Relaxed structures from a DFT study of the aqueous oxidation of the Ge-Ge bond of GeF3-GeH3 (a cluster model of germanium) by H2O2; 3 further explicit waters, multistep oxidation

They can include metastable forms and fragments. Learned potentials proposed many of the starting structures.

The reactants' complex (3 F, 2 Ge, 11 H and 5 O atoms, singlet), relaxed in B3LYP-D4 in a continuum of water:
21
pbc="F F F"
F 0.764 3.259 -1.433
Ge -0.039 1.692 -1.082
F 1.284 0.678 -1.673
F 0.271 1.742 0.676
Ge -2.299 1.673 -2.035
O -0.472 -1.8 -1
O -0.963 -0.599 -0.383
O -0.953 -1.218 2.201
O 1.624 -0.244 2.091
O 2.021 -1.982 -0.013
H -2.424 3.015 -2.761
H -2.305 0.464 -2.97
H -3.227 1.539 -0.829
H 0.479 -1.846 -0.691
H -1.019 -0.836 0.593
H -1.005 -2.176 2.345
H -0.011 -0.981 2.362
H 2.265 -0.009 2.779
H 1.337 0.596 1.685
H 2.679 -1.603 -0.615
H 1.993 -1.363 0.755

The products' complex (3 F, 2 Ge, 11 H and 5 O atoms, singlet), relaxed in B3LYP-D4 in a continuum of water:
21
pbc="F F F"
F -1.169 0.323 2.412
Ge -1.642 -0.254 0.747
F -3.318 0.414 0.961
F -2.111 -1.875 1.417
Ge 1.623 -0.342 1.737
O -1.85 -0.682 -1.009
O 0.218 -0.825 0.595
O 1.16 -1.125 -1.863
O -1.06 1.612 0.177
O 0.624 1.608 -1.801
H 1.335 -1.083 3.04
H 2.836 -0.876 0.969
H 1.586 1.183 1.841
H -2.751 -0.464 -1.292
H 0.528 -1.005 -0.341
H 2.064 -1.474 -1.922
H 0.634 -1.648 -2.49
H -0.667 2.111 0.913
H -0.384 1.63 -0.584
H 1.436 2.1 -1.601
H 0.905 0.671 -1.906

An intermediate (3 F, 2 Ge, 11 H and 5 O atoms, singlet), relaxed in B3LYP-D4 in a continuum of water:
21
pbc="F F F"
F 2.047 -1.248 -1.168
Ge 1.866 -0.264 -2.764
F 1.99 1.375 -1.791
F -0.012 -0.285 -2.603
Ge -2.956 0.886 -0.311
O 2.724 -1.113 1.404
O 1.697 -0.332 2.04
O -1.235 0.217 -0.289
O -0.549 -1.642 1.636
O 0.793 1.514 0.462
H -2.95 2.1 -1.248
H -3.852 -0.253 -0.814
H -3.194 1.248 1.157
H -0.866 -1.069 0.896
H 0.875 -0.917 1.98
H -0.103 1.046 0.197
H 2.478 -1.09 0.444
H -0.431 -2.522 1.247
H 1.328 1.523 -0.391
H 1.246 0.858 1.097
H -0.895 -0.034 -1.182

An intermediate (3 F, 2 Ge, 11 H and 5 O atoms, singlet), relaxed in B3LYP-D4 in a continuum of water:
21
pbc="F F F"
F 0.779 3.222 -0.654
Ge -0.759 3.321 -1.732
F -1.791 2.407 -0.44
F -0.314 1.694 -2.597
Ge 0.2 -2.868 1.117
O 0.419 -0.715 -1.902
O 1.784 -0.555 -1.477
O 1.521 0.982 0.676
O -0.826 -1.57 0.178
O -1.216 0.617 1.427
H 0.607 -3.808 -0.014
H -0.826 -3.425 2.101
H 1.342 -2.079 1.755
H 0.139 0.2 -2.183
H 1.696 -0.025 -0.624
H 1.315 1.834 0.232
H 0.692 0.765 1.145
H -0.375 -1.234 -0.677
H -1.052 -0.726 0.722
H -1.837 0.654 2.171
H -1.499 1.308 0.779

An intermediate (3 F, 2 Ge, 11 H and 5 O atoms, singlet), relaxed in B3LYP-D4 in a continuum of water:
21
pbc="F F F"
F -0.728 3.227 0.698
Ge -2.495 2.582 0.745
F -1.905 0.97 1.527
F -2.348 1.849 -1.007
Ge 1.648 -2.065 1.761
O 0.526 -1.164 0.571
O -0.843 -1.385 0.998
O -0.166 1.101 -2.159
O 0.144 -1.433 -2.119
O 1.179 1.486 -0.068
H 1.22 -3.534 1.701
H 1.411 -1.412 3.127
H 3.015 -1.772 1.137
H -0.653 -1.968 -2.257
H -1.166 -0.465 1.179
H 0.571 2.125 0.367
H -1.07 1.35 -1.805
H 0.337 -1.489 -1.15
H 0.473 1.312 -1.351
H 0.978 0.611 0.336
H -0.128 0.073 -2.233

An intermediate (3 F, 2 Ge, 11 H and 5 O atoms, singlet), relaxed in B3LYP-D4 in a continuum of water:
21
pbc="F F F"
F 0.303 1.098 -2.22
Ge -1.28 2.125 -2.14
F -0.393 3.53 -1.253
F -1.771 1.342 -0.491
Ge -0.457 -2.294 0.494
O -0.803 0.347 1.745
O 0.239 -0.553 1.342
O 1.768 0.816 -0.004
O -1.201 -4.216 -0.388
O 1.317 3.336 0.832
H 0.979 -2.719 0.202
H -1.134 -2.737 1.783
H -1.278 -1.601 -0.584
H -1.152 0.709 0.885
H 0.941 0.048 0.752
H 1.307 0.882 -0.875
H 1.715 1.741 0.363
H -0.87 -5.01 0.066
H -0.96 -4.336 -1.323
H 2.035 3.977 0.719
H 0.693 3.515 0.093
